Relaxed point defects in LuIn3O6 (P-3)

Each is one defect in a periodic cell, named by the atoms that it adds and removes. Nearby atoms may have rearranged, and its site needn't be the most stable one. Unless it was free, the lattice is the bulk crystal's, which may come from another functional.

O in place of one In atom (In53Lu18O109, charge -2, atomic moments summing to 0.9 μB), loosely relaxed in r2SCAN:
180
Lattice="8.3116 4.7987 0 0 9.5974 0 0 0 29.2524" pbc="T T T"
Lu 8.298 7.949 0.383
Lu 2.748 8.048 0.371
Lu 5.6 12.806 0.378
O 1.172 1.576 1.209
O 3.616 3.056 1.211
O 0.833 4.95 1.212
O 6.379 5.018 1.202
O 3.878 6.411 1.206
O 0.801 7.797 1.215
O 6.295 7.854 1.164
O 3.658 9.827 1.18
O 6.687 11.128 1.178
Lu 2.774 4.812 2.151
Lu 5.552 9.602 2.168
Lu 0.017 9.591 2.371
Lu 5.537 6.402 2.83
Lu 2.8 1.637 2.852
Lu 0.003 6.362 2.858
O 7.494 6.407 3.528
O 1.828 9.523 3.55
O 7.341 12.869 3.546
O 1.917 3.419 3.73
O 4.399 4.791 3.745
O 1.981 6.259 3.754
O 4.718 8.184 3.751
O 7.198 9.55 3.763
O 4.756 11.057 3.768
In 2.769 8.044 4.595
In 0 3.102 4.671
In 5.619 3.266 4.667
In 2.755 4.794 5.301
In 5.542 9.611 5.281
O 3.833 3.178 6.186
O 0.822 4.725 6.212
O 3.534 6.606 6.209
O 1.089 7.977 6.22
O 6.636 8.037 6.224
O 3.584 9.399 6.207
O 6.33 11.349 6.238
O 0.858 1.981 6.261
O 6.163 4.583 6.258
O 0.317 9.159 6.329
In 2.725 1.579 7.002
In 5.56 6.392 7
In 8.224 11.153 7.123
In 0.018 3.203 7.745
In 5.467 3.221 7.733
In 2.832 7.976 7.781
O 7.17 6.409 8.639
O 4.75 7.818 8.636
O 1.981 9.735 8.635
O 4.399 11.195 8.632
O 1.949 3.026 8.693
O 4.682 4.992 8.67
O 1.627 6.434 8.656
O 7.505 9.734 8.689
O 7.432 12.563 8.663
In 8.304 14.376 9.331
In 2.749 4.809 9.471
In 5.538 9.607 9.46
In 2.764 1.6 10.15
In 5.548 6.388 10.151
In 8.307 11.208 10.197
O 0.818 1.42 11.019
O 6.673 4.784 11.016
O 0.823 8.186 11.026
O 3.901 9.606 11.042
O 3.579 3.37 11.072
O 1.127 4.818 11.067
O 3.602 6.23 11.058
O 6.348 8.169 11.056
O 6.364 11.013 11.06
In 0.001 3.191 11.849
In 5.537 3.201 11.857
In 2.77 8.002 11.861
In 8.311 4.8 12.521
In 2.776 4.798 12.579
In 5.543 9.592 12.575
O 1.641 3.2 13.448
O 4.725 4.615 13.447
O 1.952 6.569 13.449
O 7.495 6.563 13.436
O 1.944 9.412 13.435
O 7.494 9.411 13.443
O 7.187 12.802 13.437
O 4.411 8.003 13.455
O 4.725 11.363 13.451
In 0 6.398 14.268
In 5.548 6.397 14.268
In 2.77 11.191 14.265
In 0.005 3.194 14.97
In 2.773 7.993 14.977
In 5.547 12.791 14.974
O 1.135 1.596 15.839
O 3.601 3.018 15.843
O 0.82 4.972 15.844
O 6.36 4.972 15.846
O 3.906 6.394 15.839
O 0.83 7.816 15.846
O 6.373 7.816 15.843
O 3.589 9.771 15.844
O 6.677 11.193 15.838
In 2.775 4.792 16.678
In 0.004 9.592 16.676
In 5.545 9.591 16.678
In 0.005 6.391 17.387
In 5.546 6.39 17.386
In 2.776 11.191 17.385
O 1.953 3.365 18.24
O 4.414 4.793 18.244
O 1.957 6.208 18.238
O 7.499 6.208 18.236
O 4.724 8.164 18.238
O 1.644 9.592 18.242
O 7.185 9.591 18.243
O 4.728 11.007 18.236
O 7.493 12.963 18.238
In 0.005 3.191 19.088
In 2.775 7.99 19.087
In 5.546 12.788 19.088
In 2.776 4.79 19.799
In 0.006 9.588 19.798
In 5.546 9.588 19.799
O 0.826 1.773 20.639
O 3.906 3.184 20.632
O 0.824 4.618 20.637
O 6.366 4.618 20.637
O 3.597 6.572 20.639
O 1.136 7.983 20.631
O 6.677 7.983 20.631
O 3.594 9.417 20.636
O 6.367 11.371 20.639
In 0.003 6.39 21.504
In 5.545 6.389 21.504
In 2.774 11.188 21.504
In 0.003 3.192 22.205
In 2.775 7.991 22.205
In 5.546 12.788 22.206
O 1.958 3.021 23.037
O 4.713 4.963 23.04
O 1.649 6.386 23.041
O 7.191 6.384 23.042
O 4.73 7.82 23.037
O 1.941 9.762 23.042
O 7.482 9.763 23.039
O 4.419 11.184 23.04
O 7.501 12.62 23.039
In 2.773 4.794 23.945
In 0.003 9.594 23.954
In 5.543 9.594 23.951
In 0.003 6.395 24.612
In 5.545 6.396 24.611
In 2.773 11.194 24.612
O 0.846 1.405 25.475
O 3.572 3.365 25.469
O 1.138 4.822 25.47
O 6.681 4.827 25.479
O 3.614 6.205 25.466
O 0.797 8.163 25.476
O 6.338 8.164 25.47
O 3.911 9.625 25.471
O 6.387 11.002 25.469
Lu 0 3.201 26.394
Lu 2.779 8.002 26.389
Lu 5.548 12.794 26.393
Lu 2.775 4.799 27.109
Lu 0.006 9.598 27.126
Lu 5.548 9.6 27.125
O 4.392 7.999 27.948
O 1.627 3.204 27.963
O 4.734 4.605 27.96
O 1.967 6.595 27.962
O 7.483 6.589 27.956
O 1.977 9.433 27.952
O 7.512 9.402 27.954
O 4.738 11.399 27.957
O 7.187 12.778 27.956
Lu 2.787 1.625 28.905
Lu 0.02 6.379 28.907
Lu 5.522 6.4 28.894

Lu in place of one O atom (In54Lu19O107, charge +1), loosely relaxed in r2SCAN:
180
Lattice="8.3116 4.7987 0 0 9.5974 0 0 0 29.2524" pbc="T T T"
Lu 2.75 7.964 0.299
Lu 8.292 7.969 0.304
Lu 5.524 12.77 0.295
O 1.127 1.577 1.222
O 3.578 2.973 1.233
O 0.794 4.963 1.2
O 6.342 4.953 1.216
O 3.894 6.361 1.202
O 0.802 7.76 1.222
O 6.331 7.76 1.196
O 3.542 9.753 1.216
O 6.662 11.168 1.216
Lu 5.513 9.557 2.032
Lu 2.745 4.767 2.059
Lu 8.305 14.357 2.066
Lu 5.53 6.376 2.785
Lu 8.289 11.115 2.803
Lu 2.737 11.16 2.813
O 7.163 9.444 3.639
O 4.744 10.949 3.645
O 7.478 12.948 3.642
O 1.874 3.365 3.685
O 4.368 4.757 3.661
O 1.947 6.203 3.72
O 7.48 6.164 3.724
O 4.65 8.147 3.684
O 1.61 9.549 3.74
In 5.524 12.755 4.328
In 8.288 7.926 4.599
In 2.744 7.967 4.582
In 2.748 4.773 5.208
In 5.549 9.484 5.175
In 8.234 14.301 5.228
O 3.766 3.002 5.877
O 6.548 11.248 5.866
O 6.259 4.454 6.07
O 0.668 1.679 6.202
O 0.851 4.549 6.183
O 3.603 6.511 6.156
O 6.645 7.933 6.175
O 1.143 8.007 6.181
O 3.629 9.419 6.156
In 2.605 1.536 6.905
In 5.567 6.261 7.008
In 0.07 6.366 7.002
In 5.374 12.323 7.229
In 2.853 7.966 7.681
In 8.277 7.99 7.744
O 4.703 4.837 8.506
O 2.024 2.953 8.579
O 7.168 6.348 8.636
O 1.654 6.448 8.585
O 4.786 7.812 8.564
O 2.147 9.798 8.597
O 7.552 9.825 8.598
O 7.491 12.701 8.57
In 5.519 9.708 9.322
In 2.757 4.833 9.395
In 0.183 9.647 9.375
Lu 5.729 3.451 9.789
In 0.087 6.383 10.198
In 5.578 6.609 10.229
In 2.705 1.638 10.28
O 0.757 1.449 10.997
O 3.832 3.321 10.958
O 1.222 4.762 10.981
O 3.617 6.23 10.977
O 0.807 8.244 10.986
O 6.426 8.381 10.952
O 3.953 9.666 10.961
O 6.353 11.294 11.002
O 6.549 4.837 11.125
In 0.01 3.248 11.925
In 2.783 8.035 11.873
In 5.518 3.195 12.48
In 0.034 0.046 12.632
In 2.754 4.88 12.625
In 5.549 9.592 12.594
O 1.685 3.203 13.406
O 1.912 6.648 13.405
O 7.464 6.62 13.416
O 4.419 7.984 13.394
O 2.002 9.47 13.399
O 7.522 9.49 13.409
O 4.602 4.646 13.66
O 4.774 11.265 13.662
O 7.238 12.925 13.657
In 2.765 1.62 14.388
In 0.014 6.43 14.382
In 5.546 6.439 14.375
In 0.006 3.228 15.03
In 2.777 8.025 15.02
In 5.553 3.229 15.394
O 1.122 1.622 15.864
O 3.558 3.037 15.939
O 0.832 4.998 15.865
O 6.383 5.053 15.932
O 3.905 6.445 15.894
O 0.851 7.839 15.905
O 6.372 7.861 15.866
O 3.567 9.787 15.91
O 6.706 11.185 15.934
In 0.032 0.019 16.76
In 2.765 4.845 16.754
In 5.525 9.597 16.756
In 2.76 1.619 17.495
In 0.008 6.405 17.492
In 5.551 6.429 17.488
O 1.937 3.401 18.295
O 4.416 4.807 18.282
O 1.957 6.229 18.3
O 7.506 6.234 18.299
O 4.719 8.193 18.301
O 1.635 9.617 18.311
O 7.176 9.605 18.303
O 4.731 11.039 18.28
O 7.474 12.991 18.277
In 2.769 8.012 19.14
In 8.31 8.012 19.148
In 5.539 3.213 19.161
In 2.768 4.804 19.86
In 8.305 4.811 19.864
In 5.543 9.608 19.862
O 0.816 1.791 20.696
O 3.896 3.2 20.687
O 0.819 4.633 20.696
O 6.358 4.632 20.694
O 3.587 6.588 20.686
O 1.123 7.999 20.68
O 6.666 8 20.691
O 3.589 9.432 20.687
O 6.357 11.389 20.694
In 2.763 1.602 21.532
In 5.533 6.405 21.532
In 8.307 11.201 21.532
In 5.533 3.199 22.244
In 2.762 7.998 22.234
In 8.304 7.998 22.241
O 1.94 3.019 23.086
O 4.7 4.966 23.083
O 1.638 6.397 23.089
O 7.177 6.394 23.088
O 4.707 7.819 23.085
O 1.931 9.763 23.082
O 7.472 9.765 23.084
O 4.407 11.194 23.088
O 7.481 12.617 23.086
In 2.758 4.793 23.941
In 8.3 4.793 23.94
In 5.529 9.591 23.94
In 5.528 6.387 24.613
In 2.757 11.185 24.613
In 8.299 11.186 24.614
O 0.837 1.389 25.503
O 3.544 3.348 25.5
O 1.116 4.818 25.502
O 6.656 4.819 25.502
O 3.609 6.186 25.505
O 0.775 8.148 25.497
O 6.317 8.147 25.5
O 3.888 9.619 25.501
O 6.379 10.985 25.504
Lu 2.756 7.983 26.345
Lu 5.524 12.782 26.346
Lu 8.295 7.982 26.35
Lu 2.751 4.778 27.078
Lu 5.524 9.578 27.077
Lu 8.297 14.375 27.076
O 1.611 3.182 27.981
O 4.703 4.578 27.974
O 1.937 6.569 27.966
O 7.488 6.564 27.973
O 4.382 7.981 27.972
O 1.936 9.383 27.976
O 7.474 9.381 27.978
O 4.712 11.363 27.976
O 7.152 12.781 27.973
Lu 5.523 6.371 28.831
Lu 2.753 11.17 28.848
Lu 8.292 11.173 28.84

Lu in place of one O atom (In54Lu19O107, charge +3), loosely relaxed in r2SCAN:
180
Lattice="8.3116 4.7987 0 0 9.5974 0 0 0 29.2524" pbc="T T T"
Lu 0.006 3.172 0.293
Lu 2.774 7.973 0.292
Lu 5.546 12.774 0.293
O 3.647 9.772 1.148
O 1.129 1.519 1.16
O 3.552 3.024 1.155
O 6.365 4.958 1.235
O 3.911 6.367 1.232
O 6.364 7.78 1.235
O 0.806 4.932 1.296
O 0.85 7.784 1.299
O 6.674 11.198 1.29
Lu 2.793 4.798 2.118
Lu 5.565 9.541 2.104
Lu 8.283 14.372 2.126
Lu 2.786 11.165 2.57
Lu 5.54 6.362 2.824
Lu 0.006 6.371 2.857
O 4.407 4.74 3.734
O 1.992 6.173 3.733
O 7.506 6.184 3.727
O 4.703 8.167 3.708
O 7.153 9.546 3.725
O 7.485 12.974 3.75
O 2.016 3.179 3.891
O 1.749 9.704 3.886
O 4.567 11.016 3.88
In 2.792 7.94 4.579
In 8.275 7.965 4.574
In 5.557 12.791 4.629
In 2.772 4.815 5.317
In 5.59 9.534 5.29
In 8.253 14.332 5.322
In 2.74 11.164 5.55
O 0.756 1.742 6.129
O 0.792 4.636 6.089
O 1.139 7.939 6.099
O 3.902 3.182 6.167
O 6.352 4.549 6.239
O 3.618 6.557 6.179
O 6.671 7.943 6.17
O 3.644 9.393 6.154
O 6.372 11.328 6.156
In 5.559 6.344 7.049
In 0.012 6.388 7.032
In 0.038 3.198 7.656
In 2.78 8.005 7.658
In 5.466 12.628 7.773
O 1.777 9.646 8.45
O 1.963 3.263 8.454
O 4.762 4.932 8.635
O 7.218 6.433 8.613
O 1.653 6.472 8.623
O 4.719 7.851 8.589
O 7.59 9.757 8.613
O 7.461 12.57 8.619
In 5.572 9.754 9.278
Lu 2.802 11.196 9.286
In 2.789 4.895 9.437
In 8.251 14.355 9.411
In 5.563 6.476 10.106
In 0.027 6.414 10.156
O 1.021 1.562 10.904
O 3.624 3.243 10.936
O 3.759 9.743 10.945
O 6.721 4.901 11.025
O 3.641 6.226 11.03
O 6.33 8.279 10.956
O 1.194 4.841 11.067
O 0.807 8.235 11.062
O 6.389 11.059 11.062
In 5.602 3.277 11.814
In 2.788 8.002 11.815
In 8.275 8.052 11.775
In 2.784 1.657 12.107
In 5.606 9.612 12.546
In 8.284 4.803 12.597
In 2.79 4.898 12.606
O 1.812 3.126 13.405
O 4.745 4.622 13.389
O 7.529 6.633 13.361
O 1.95 6.672 13.406
O 4.404 8.053 13.385
O 7.564 9.424 13.388
O 1.99 9.639 13.388
O 4.562 11.33 13.397
O 7.155 12.8 13.418
In 0.011 6.424 14.293
In 5.56 6.438 14.268
In 2.797 1.624 14.79
In 5.589 3.26 15.012
In 2.803 7.98 15.012
In 8.291 8.032 14.99
O 0.872 4.997 15.783
O 6.413 5.039 15.792
O 3.927 6.373 15.789
O 0.828 7.882 15.786
O 6.345 7.861 15.795
O 6.665 11.189 15.784
O 1.088 1.709 15.988
O 3.722 3.051 16.004
O 3.555 9.705 16.009
In 0.008 0.019 16.754
In 2.788 4.823 16.754
In 5.565 9.607 16.754
In 0.015 6.414 17.404
In 5.558 6.413 17.411
In 2.787 1.61 17.728
O 1.963 6.24 18.222
O 7.207 9.609 18.229
O 7.49 12.978 18.219
O 1.945 3.422 18.283
O 4.426 4.83 18.265
O 7.494 6.222 18.262
O 4.744 8.175 18.259
O 1.628 9.58 18.293
O 4.778 11.019 18.287
In 5.565 3.231 19.127
In 2.796 7.987 19.128
In 8.301 8.007 19.127
In 2.778 4.811 19.865
In 0.008 9.595 19.866
In 5.564 9.605 19.865
O 0.846 1.791 20.64
O 3.907 3.183 20.632
O 1.144 7.985 20.65
O 3.594 9.439 20.638
O 0.822 4.633 20.654
O 6.371 4.629 20.659
O 3.603 6.589 20.659
O 6.685 7.995 20.653
O 6.382 11.394 20.655
In 0.01 6.399 21.523
In 5.551 6.4 21.517
In 2.781 11.198 21.535
In 0.011 3.2 22.225
In 2.776 7.996 22.225
In 5.551 12.791 22.225
O 1.961 3.021 23.059
O 4.715 4.964 23.051
O 1.656 6.39 23.061
O 7.198 6.39 23.055
O 4.73 7.822 23.053
O 1.945 9.765 23.056
O 7.487 9.764 23.056
O 4.425 11.187 23.061
O 7.501 12.619 23.058
In 2.777 4.793 23.933
In 0.005 9.59 23.934
In 5.549 9.59 23.934
In 0.006 6.387 24.601
In 5.548 6.387 24.598
In 2.777 11.186 24.602
O 0.86 1.39 25.496
O 3.566 3.346 25.492
O 1.142 4.824 25.487
O 6.677 4.819 25.484
O 3.627 6.19 25.485
O 6.339 8.148 25.482
O 0.791 8.15 25.483
O 3.906 9.621 25.496
O 6.398 10.981 25.487
Lu 0.01 3.189 26.336
Lu 2.772 7.985 26.335
Lu 5.548 12.778 26.336
Lu 2.782 4.798 27.073
Lu 5.559 9.568 27.074
Lu 8.3 14.372 27.072
O 1.626 3.2 27.958
O 4.741 4.59 27.967
O 1.95 6.568 27.994
O 7.5 6.576 27.965
O 4.402 7.971 27.966
O 1.949 9.369 27.959
O 7.506 9.397 27.996
O 4.752 11.367 27.956
O 7.183 12.768 27.995
Lu 2.776 11.175 28.723
Lu 5.549 6.377 28.845
Lu 0.004 6.374 28.894

Lu in place of one O atom (In54Lu19O107, charge +5), loosely relaxed in r2SCAN:
180
Lattice="8.3116 4.7987 0 0 9.5974 0 0 0 29.2524" pbc="T T T"
Lu 0.031 3.193 0.308
Lu 5.551 3.214 0.31
Lu 2.768 7.983 0.311
O 6.382 7.795 1.24
O 3.581 9.779 1.232
O 6.702 11.211 1.239
O 1.143 1.594 1.285
O 3.599 3.011 1.256
O 0.832 4.979 1.271
O 6.365 4.98 1.291
O 3.922 6.399 1.262
O 0.825 7.814 1.286
Lu 5.555 9.597 1.976
Lu 2.79 4.797 2.118
Lu 0.006 9.594 2.134
Lu 0.004 6.395 2.807
Lu 5.545 6.412 2.804
Lu 2.795 11.181 2.791
O 4.63 8.204 3.712
O 7.196 9.503 3.689
O 4.795 11.081 3.696
O 2.032 3.37 3.786
O 4.416 4.848 3.831
O 1.95 6.208 3.796
O 7.481 6.251 3.832
O 1.67 9.605 3.829
O 7.485 12.955 3.822
In 0.098 3.207 4.522
In 5.522 3.236 4.608
In 2.74 7.963 4.615
In 5.539 9.602 5.025
In 2.768 4.827 5.308
In 0.008 9.597 5.277
O 0.78 4.63 6.135
O 0.741 1.82 6.189
O 3.923 3.237 6.243
O 6.4 4.532 6.207
O 1.174 8.062 6.227
O 3.573 6.647 6.279
O 3.789 9.511 6.431
O 6.254 11.199 6.37
O 6.388 8.169 6.454
In 5.549 6.285 6.904
In 2.706 1.673 6.959
In 0.021 6.437 6.979
In 8.292 8.01 7.711
In 5.504 3.253 7.821
In 2.718 8.061 7.826
In 5.514 9.639 7.908
O 1.95 3.151 8.499
O 7.102 6.424 8.547
O 4.683 5.098 8.578
O 1.607 6.449 8.602
O 7.501 9.777 8.562
O 1.883 9.893 8.609
O 7.481 12.641 8.554
O 4.403 11.225 8.806
O 4.441 8.293 9.195
In 8.243 4.814 9.443
In 2.748 4.9 9.453
In 2.566 1.827 10.024
In 5.542 6.418 10.138
In 8.267 11.171 10.092
O 0.795 1.427 11.026
O 3.586 3.402 10.97
O 1.122 4.799 11.008
O 6.64 4.788 11.004
O 6.459 8.06 11.026
O 0.781 8.168 10.999
Lu 5.098 9.565 11.034
O 6.42 11.118 10.971
O 3.59 6.205 11.052
In 8.288 8.017 11.937
In 5.538 12.76 11.887
In 2.553 7.764 12.001
In 2.757 4.699 12.57
In 8.241 4.779 12.575
O 4.444 10.913 12.849
O 4.426 7.993 13.169
O 1.612 3.154 13.428
O 4.697 4.501 13.436
O 1.885 9.297 13.412
O 1.952 6.44 13.528
O 7.48 6.544 13.465
O 7.51 9.415 13.453
O 7.104 12.768 13.479
In 5.522 9.568 14.123
In 5.503 6.356 14.199
In 2.72 11.135 14.204
In 8.293 11.188 14.325
In 0.021 3.163 15.048
In 5.552 3.319 15.122
In 2.703 7.929 15.072
O 6.254 8.014 15.635
O 3.78 9.687 15.593
O 6.391 11.033 15.564
O 3.576 2.96 15.742
O 1.179 1.539 15.796
O 6.388 5.08 15.821
O 3.928 6.365 15.765
O 0.748 7.784 15.846
O 0.766 4.98 15.891
In 2.764 4.77 16.687
In 0.005 9.597 16.733
In 5.537 9.596 16.993
In 2.74 1.639 17.429
In 5.516 6.358 17.435
In 0.1 6.389 17.537
O 1.918 3.401 18.202
O 4.413 4.726 18.167
O 2.059 6.233 18.208
O 7.505 6.257 18.178
O 1.677 9.566 18.177
O 7.441 12.944 18.163
O 4.748 8.118 18.292
O 7.203 9.649 18.312
O 4.654 11.018 18.286
In 0.006 3.199 19.153
In 2.793 8.007 19.167
In 5.538 12.788 19.155
In 0.006 0.004 19.843
In 2.787 4.799 19.844
In 5.556 9.596 20.018
O 0.841 1.778 20.622
O 3.907 3.194 20.643
O 0.828 4.638 20.63
O 6.365 4.637 20.611
O 1.126 7.984 20.604
O 3.609 6.578 20.652
O 6.695 7.969 20.657
O 3.58 9.427 20.664
O 6.384 11.401 20.659
In 2.77 1.611 21.541
In 0.023 6.4 21.544
In 5.548 6.382 21.543
In 0.01 3.197 22.254
In 2.781 7.996 22.261
In 5.552 12.797 22.257
O 4.743 7.83 23.048
O 7.481 9.771 23.045
O 4.428 11.18 23.048
O 1.963 3.029 23.053
O 4.718 4.968 23.058
O 1.657 6.39 23.057
O 7.199 6.383 23.054
O 1.941 9.77 23.051
O 7.511 12.628 23.051
In 2.78 4.797 23.953
In 0.009 9.596 23.953
In 5.551 9.596 23.959
In 0.01 6.398 24.619
In 5.554 6.396 24.619
In 2.781 11.193 24.617
O 0.859 1.406 25.492
O 3.575 3.358 25.491
O 1.141 4.829 25.493
O 6.682 4.827 25.494
O 3.629 6.205 25.491
O 0.807 8.158 25.492
O 6.347 8.158 25.493
O 3.911 9.627 25.495
O 6.4 11.003 25.493
Lu 0.014 3.198 26.36
Lu 2.782 7.998 26.361
Lu 5.555 12.797 26.36
Lu 2.784 4.798 27.084
Lu 0.011 9.596 27.084
Lu 5.554 9.595 27.081
O 1.645 3.203 27.992
O 4.736 4.609 27.993
O 1.97 6.582 27.996
O 7.517 6.582 27.996
O 4.415 8.005 28.002
O 1.96 9.402 27.994
O 7.502 9.407 28.002
O 4.745 11.378 28.001
O 7.183 12.803 27.995
Lu 2.783 11.191 28.844
Lu 0.008 6.398 28.852
Lu 5.556 6.399 28.851

Lu in place of one O atom (In54Lu19O107, charge +2, atomic moments summing to 0.8 μB), relaxed in r2SCAN:
180
Lattice="8.3116 4.7987 0 0 9.5974 0 0 0 29.2524" pbc="T T T"
Lu 2.753 7.968 0.296
Lu 8.294 7.972 0.301
Lu 5.525 12.771 0.291
O 1.13 1.581 1.226
O 3.582 2.976 1.239
O 0.796 4.964 1.206
O 6.34 4.952 1.225
O 3.898 6.369 1.209
O 0.806 7.763 1.225
O 6.334 7.764 1.203
O 3.544 9.755 1.223
O 6.663 11.174 1.225
Lu 5.515 9.561 2.033
Lu 2.751 4.772 2.05
Lu 8.306 14.36 2.057
Lu 5.534 6.383 2.782
Lu 8.297 11.121 2.795
Lu 2.737 11.166 2.805
O 1.881 3.369 3.699
O 4.368 4.765 3.668
O 1.95 6.207 3.73
O 7.486 6.172 3.728
O 4.659 8.15 3.703
O 7.165 9.462 3.657
O 1.615 9.555 3.749
O 4.74 10.953 3.658
O 7.488 12.952 3.652
In 5.528 12.762 4.3
In 8.289 7.936 4.591
In 2.749 7.971 4.575
In 2.75 4.778 5.2
In 5.55 9.503 5.177
In 8.247 14.314 5.216
O 3.776 3.02 5.906
O 6.543 11.264 5.894
O 6.268 4.497 6.062
O 0.675 1.69 6.213
O 0.86 4.553 6.199
O 3.598 6.514 6.173
O 1.14 8.015 6.193
O 6.651 7.953 6.189
O 3.636 9.424 6.176
In 2.616 1.543 6.9
In 5.566 6.292 7
In 0.073 6.366 6.995
In 5.415 12.423 7.209
In 2.842 7.974 7.675
In 8.285 7.995 7.736
O 4.718 4.837 8.529
O 2.035 2.96 8.591
O 7.172 6.362 8.642
O 1.649 6.453 8.596
O 4.772 7.807 8.576
O 2.132 9.804 8.602
O 7.552 9.825 8.61
O 7.465 12.705 8.574
In 5.514 9.695 9.321
In 2.754 4.839 9.395
In 0.168 9.647 9.375
Lu 5.709 3.416 9.816
In 0.086 6.38 10.196
In 5.574 6.59 10.218
In 2.708 1.627 10.267
O 0.763 1.447 10.997
O 3.822 3.31 10.982
O 1.217 4.759 10.982
O 3.614 6.224 10.98
O 0.807 8.239 10.982
O 6.417 8.362 10.958
O 3.947 9.657 10.969
O 6.362 11.285 11.025
O 6.549 4.826 11.12
In 0.007 3.24 11.926
In 2.779 8.027 11.882
In 5.524 3.19 12.501
In 0.034 0.043 12.63
In 2.751 4.869 12.624
In 5.547 9.581 12.599
O 1.683 3.194 13.399
O 1.908 6.637 13.399
O 7.46 6.614 13.41
O 4.416 7.975 13.393
O 1.998 9.463 13.396
O 7.521 9.484 13.402
O 4.597 4.644 13.653
O 4.77 11.254 13.658
O 7.246 12.924 13.657
In 2.763 1.612 14.392
In 0.012 6.424 14.387
In 5.543 6.431 14.38
In 0.003 3.223 15.033
In 2.774 8.019 15.028
In 5.55 3.221 15.42
O 1.118 1.614 15.852
O 3.552 3.033 15.929
O 0.832 4.992 15.854
O 6.381 5.049 15.924
O 3.902 6.436 15.885
O 0.847 7.834 15.897
O 6.367 7.857 15.855
O 3.566 9.783 15.902
O 6.705 11.175 15.925
In 2.76 4.841 16.761
In 0.03 9.612 16.765
In 5.523 9.59 16.762
In 2.758 1.615 17.503
In 0.004 6.4 17.501
In 5.548 6.423 17.497
O 1.932 3.398 18.285
O 4.415 4.796 18.268
O 1.956 6.226 18.291
O 7.506 6.231 18.288
O 4.713 8.189 18.291
O 1.633 9.61 18.301
O 7.174 9.596 18.292
O 4.733 11.039 18.265
O 7.466 12.987 18.261
In 2.767 8.008 19.146
In 5.537 3.209 19.169
In 8.308 8.008 19.154
In 2.765 4.8 19.866
In 8.304 4.808 19.869
In 5.541 9.603 19.868
O 0.817 1.788 20.687
O 3.894 3.195 20.677
O 0.814 4.632 20.685
O 6.354 4.631 20.684
O 3.588 6.585 20.675
O 1.12 7.993 20.669
O 6.664 7.993 20.681
O 3.586 9.432 20.675
O 6.358 11.385 20.685
In 2.762 1.6 21.536
In 5.532 6.401 21.535
In 8.305 11.198 21.536
In 5.532 3.197 22.249
In 2.761 7.996 22.236
In 8.303 7.996 22.243
O 1.941 3.019 23.079
O 4.699 4.965 23.076
O 1.638 6.394 23.08
O 7.176 6.391 23.08
O 4.708 7.818 23.077
O 1.93 9.762 23.074
O 7.47 9.764 23.077
O 4.407 11.19 23.08
O 7.483 12.617 23.077
In 2.758 4.792 23.94
In 8.3 4.792 23.94
In 5.529 9.59 23.939
In 5.529 6.387 24.612
In 2.757 11.185 24.612
In 8.299 11.185 24.612
O 0.837 1.389 25.498
O 3.545 3.348 25.496
O 1.116 4.818 25.498
O 6.657 4.818 25.497
O 3.609 6.186 25.5
O 0.776 8.148 25.493
O 6.318 8.147 25.495
O 3.889 9.618 25.496
O 6.378 10.986 25.499
Lu 2.757 7.984 26.342
Lu 8.296 7.983 26.347
Lu 5.525 12.782 26.342
Lu 2.752 4.779 27.076
Lu 5.525 9.579 27.073
Lu 8.298 14.377 27.073
O 1.613 3.184 27.981
O 4.704 4.579 27.975
O 1.941 6.57 27.968
O 7.49 6.565 27.975
O 4.384 7.983 27.973
O 1.937 9.384 27.976
O 7.475 9.382 27.979
O 4.714 11.363 27.977
O 7.153 12.783 27.974
Lu 5.524 6.374 28.828
Lu 2.756 11.171 28.843
Lu 8.294 11.175 28.836
